Relaxed structures: Cmc21 BaZnF4(010) on R3m MoS2(0001)

3 cells of BaZnF4(010) on 8 of MoS2(0001), with [001] along [10-10]; the film is strained by +0.6% and −4.5% in the plane and +2.1% along its normal. The learned potential PET-MAD placed the film on the substrate, for up to three pairs of terminations. DFT then relaxed up to 6 Å on each side of the interface, with the rest of the substrate held and the rest of the film rigid, and the same atoms of each slab alone.

The interface (18 Ba, 72 F, 32 Mo, 64 S and 18 Zn atoms), relaxed in r2SCAN+rVV10:
204
Lattice="0 5.5037 0 -12.7102 0 0 0 0 57.6" pbc="T T F"
S -11.123 0.926 6.535
S -7.946 0.926 6.535
S -4.768 0.926 6.535
S -1.591 0.926 6.535
S -9.535 3.678 6.535
S -6.357 3.678 6.535
S -3.18 3.678 6.535
S -0.002 3.678 6.535
Mo -9.535 0.008 8.09
Mo -6.358 0.008 8.09
Mo -3.18 0.008 8.09
Mo -0.003 0.008 8.09
Mo -11.124 2.76 8.09
Mo -7.946 2.76 8.09
Mo -4.769 2.76 8.09
Mo -1.591 2.76 8.09
S -11.123 0.927 9.643
S -7.946 0.927 9.643
S -4.768 0.927 9.643
S -1.591 0.927 9.643
S -9.535 3.679 9.643
S -6.357 3.679 9.643
S -3.179 3.679 9.643
S -0.002 3.679 9.643
S -9.533 0 12.678
S -6.355 0 12.678
S -3.178 0 12.678
S 0 0 12.678
S -11.121 2.752 12.678
S -7.944 2.752 12.678
S -4.766 2.752 12.678
S -1.589 2.752 12.678
Mo -9.533 1.835 14.233
Mo -6.355 1.835 14.233
Mo -3.178 1.835 14.233
Mo 0 1.835 14.233
Mo -11.121 4.586 14.233
Mo -7.944 4.586 14.233
Mo -4.766 4.586 14.233
Mo -1.589 4.586 14.233
S -9.533 0 15.788
S -6.355 0 15.788
S -3.178 0 15.788
S 0 0 15.788
S -11.121 2.752 15.788
S -7.944 2.752 15.788
S -4.766 2.752 15.788
S -1.589 2.752 15.788
S -9.533 1.835 18.881
S -6.355 1.835 18.881
S -3.178 1.835 18.881
S 0 1.835 18.881
S -11.121 4.586 18.881
S -7.944 4.586 18.881
S -4.766 4.586 18.881
S -1.589 4.586 18.881
Mo -11.121 0.917 20.435
Mo -7.944 0.917 20.435
Mo -4.766 0.917 20.435
Mo -1.589 0.917 20.435
Mo -9.533 3.669 20.435
Mo -6.355 3.669 20.435
Mo -3.178 3.669 20.435
Mo 0 3.669 20.435
S -9.533 1.835 21.991
S -6.355 1.835 21.991
S -3.178 1.835 21.991
S 0 1.835 21.991
S -11.121 4.586 21.991
S -7.944 4.586 21.991
S -4.766 4.586 21.991
S -1.589 4.586 21.991
S -11.114 0.899 25.03
S -7.933 0.897 25.031
S -4.757 0.887 25.037
S -1.58 0.889 25.037
S -6.346 3.649 25.025
S -3.168 3.648 25.024
S -12.702 3.65 25.027
S -9.524 3.65 25.028
Mo -11.113 2.738 26.582
Mo -7.934 2.737 26.581
Mo -4.757 2.731 26.575
Mo -1.581 2.732 26.578
Mo -12.697 5.476 26.587
Mo -9.524 5.481 26.579
Mo -6.349 5.474 26.588
Mo -3.168 5.47 26.591
S -11.107 0.907 28.125
S -7.941 0.904 28.126
S -4.76 0.894 28.137
S -1.575 0.896 28.137
S -12.707 3.642 28.142
S -9.522 3.649 28.147
S -6.339 3.639 28.137
S -3.171 3.635 28.131
F -11.536 4.963 30.685
F -7.219 4.977 30.692
F -3.027 5.013 30.724
F -7.247 2.176 31.048
F -3.025 2.185 31.05
F -11.51 2.172 31.053
Ba -9.379 0.817 31.484
Ba -0.909 0.845 31.636
Ba -5.139 0.852 31.654
Zn -11.493 3.729 32.176
Zn -7.265 3.731 32.174
Zn -3.024 3.735 32.176
F -9.378 3.683 32.307
F -5.143 3.7 32.395
F -0.905 3.698 32.392
F -11.451 0.002 33.205
F -7.311 0 33.21
F -3.019 5.48 33.244
F -11.488 2.803 33.937
F -7.267 2.8 33.934
F -3.025 2.779 33.928
F -5.153 0.984 34.692
F -0.893 0.986 34.693
F -9.379 0.996 34.752
Zn -11.48 1.025 34.873
Zn -7.278 1.025 34.875
Zn -3.022 1.025 34.886
Ba -9.379 3.622 35.677
Ba -5.146 3.618 35.669
Ba -0.901 3.619 35.668
F -11.497 5.036 36.105
F -7.26 5.036 36.105
F -3.023 5.036 36.105
F -11.497 2.192 36.474
F -7.26 2.192 36.474
F -3.023 2.192 36.474
F -9.378 4.945 37.953
F -5.142 4.945 37.953
F -0.905 4.945 37.953
F -9.379 2.284 38.322
F -5.142 2.284 38.322
F -0.905 2.284 38.322
Ba -11.497 0.858 38.736
Ba -7.26 0.858 38.736
Ba -3.023 0.858 38.736
Zn -9.379 3.774 39.566
Zn -5.142 3.774 39.566
Zn -0.905 3.774 39.566
F -11.497 3.753 39.709
F -7.26 3.753 39.709
F -3.024 3.753 39.709
F -9.378 0.094 40.447
F -5.141 0.094 40.447
F -0.905 0.094 40.447
F -9.378 2.847 41.296
F -5.141 2.847 41.296
F -0.905 2.847 41.296
F -11.497 1.002 42.033
F -7.26 1.002 42.033
F -3.023 1.002 42.033
Zn -9.379 1.023 42.175
Zn -5.142 1.023 42.175
Zn -0.905 1.023 42.175
Ba -11.497 3.61 43.007
Ba -7.26 3.61 43.007
Ba -3.023 3.61 43.007
F -9.378 5.036 43.419
F -5.142 5.036 43.419
F -0.905 5.036 43.419
F -9.378 2.192 43.789
F -5.142 2.192 43.789
F -0.905 2.192 43.789
F -11.497 4.945 45.268
F -7.26 4.945 45.268
F -3.023 4.945 45.268
F -11.497 2.284 45.637
F -7.26 2.284 45.637
F -3.023 2.284 45.637
Ba -9.379 0.858 46.051
Ba -5.142 0.858 46.051
Ba -0.905 0.858 46.051
Zn -11.497 3.773 46.867
Zn -7.26 3.773 46.867
Zn -3.023 3.773 46.867
F -9.376 3.738 47.044
F -5.14 3.738 47.044
F -0.903 3.738 47.044
F -11.496 0.039 47.81
F -7.26 0.039 47.81
F -3.023 0.039 47.81
F -11.495 2.73 48.526
F -7.258 2.73 48.526
F -3.021 2.73 48.526
F -9.38 0.93 49.367
F -5.144 0.93 49.367
F -0.907 0.93 49.367
Zn -11.499 0.962 49.585
Zn -7.262 0.962 49.585
Zn -3.025 0.962 49.585
Ba -9.382 3.559 50.151
Ba -5.145 3.559 50.151
Ba -0.908 3.559 50.151
F -11.497 4.9 50.691
F -7.26 4.9 50.691
F -3.024 4.9 50.691
F -11.498 2.212 51.071
F -7.261 2.212 51.071
F -3.025 2.212 51.071

The strained slab of Cmc21 BaZnF4(010) alone (18 Ba, 72 F and 18 Zn atoms), relaxed in r2SCAN+rVV10:
108
Lattice="0 5.5037 0 -12.7102 0 0 0 0 33.6" pbc="T T F"
F -11.495 4.965 6.613
F -7.258 4.965 6.613
F -3.021 4.965 6.613
F -11.495 2.146 6.992
F -7.259 2.146 6.992
F -3.022 2.146 6.992
Ba -9.377 0.809 7.532
Ba -5.141 0.809 7.532
Ba -0.904 0.809 7.532
Zn -11.495 3.716 8.092
Zn -7.258 3.716 8.092
Zn -3.022 3.716 8.092
F -9.377 3.677 8.3
F -5.14 3.677 8.3
F -0.903 3.677 8.3
F -11.495 5.476 9.152
F -7.258 5.476 9.152
F -3.021 5.476 9.152
F -11.494 2.784 9.861
F -7.257 2.784 9.861
F -3.021 2.784 9.861
F -9.376 0.98 10.631
F -5.139 0.98 10.631
F -0.902 0.98 10.631
Zn -11.494 1.018 10.806
Zn -7.257 1.018 10.806
Zn -3.02 1.018 10.806
Ba -9.375 3.613 11.597
Ba -5.139 3.613 11.597
Ba -0.902 3.613 11.597
F -11.493 5.03 12.034
F -7.257 5.03 12.034
F -3.02 5.03 12.034
F -11.493 2.186 12.404
F -7.257 2.186 12.404
F -3.02 2.186 12.404
F -9.375 4.939 13.883
F -5.138 4.939 13.883
F -0.902 4.939 13.883
F -9.375 2.278 14.252
F -5.138 2.278 14.252
F -0.902 2.278 14.252
Ba -11.494 0.852 14.666
Ba -7.257 0.852 14.666
Ba -3.02 0.852 14.666
Zn -9.375 3.768 15.496
Zn -5.138 3.768 15.496
Zn -0.902 3.768 15.496
F -11.494 3.747 15.638
F -7.257 3.747 15.638
F -3.02 3.747 15.638
F -9.375 0.088 16.376
F -5.138 0.088 16.376
F -0.901 0.088 16.376
F -9.375 2.841 17.225
F -5.138 2.841 17.225
F -0.901 2.841 17.225
F -11.494 0.996 17.963
F -7.257 0.996 17.963
F -3.02 0.996 17.963
Zn -9.375 1.017 18.105
Zn -5.139 1.017 18.105
Zn -0.902 1.017 18.105
Ba -11.493 3.604 18.936
Ba -7.257 3.604 18.936
Ba -3.02 3.604 18.936
F -9.375 5.03 19.349
F -5.138 5.03 19.349
F -0.902 5.03 19.349
F -9.375 2.186 19.719
F -5.138 2.186 19.719
F -0.901 2.186 19.719
F -11.493 4.939 21.198
F -7.257 4.939 21.198
F -3.02 4.939 21.198
F -11.493 2.278 21.567
F -7.257 2.278 21.567
F -3.02 2.278 21.567
Ba -9.375 0.852 21.981
Ba -5.139 0.852 21.981
Ba -0.902 0.852 21.981
Zn -11.493 3.767 22.797
Zn -7.257 3.767 22.797
Zn -3.02 3.767 22.797
F -9.373 3.732 22.974
F -5.136 3.732 22.974
F -0.9 3.732 22.974
F -11.493 0.033 23.74
F -7.256 0.033 23.74
F -3.019 0.033 23.74
F -11.491 2.724 24.456
F -7.255 2.724 24.456
F -3.018 2.724 24.456
F -9.377 0.924 25.297
F -5.14 0.924 25.297
F -0.904 0.924 25.297
Zn -11.496 0.956 25.514
Zn -7.259 0.956 25.514
Zn -3.022 0.956 25.514
Ba -9.379 3.553 26.081
Ba -5.142 3.553 26.081
Ba -0.905 3.553 26.081
F -11.494 4.894 26.621
F -7.257 4.894 26.621
F -3.02 4.894 26.621
F -11.495 2.206 27.001
F -7.258 2.206 27.001
F -3.022 2.206 27.001
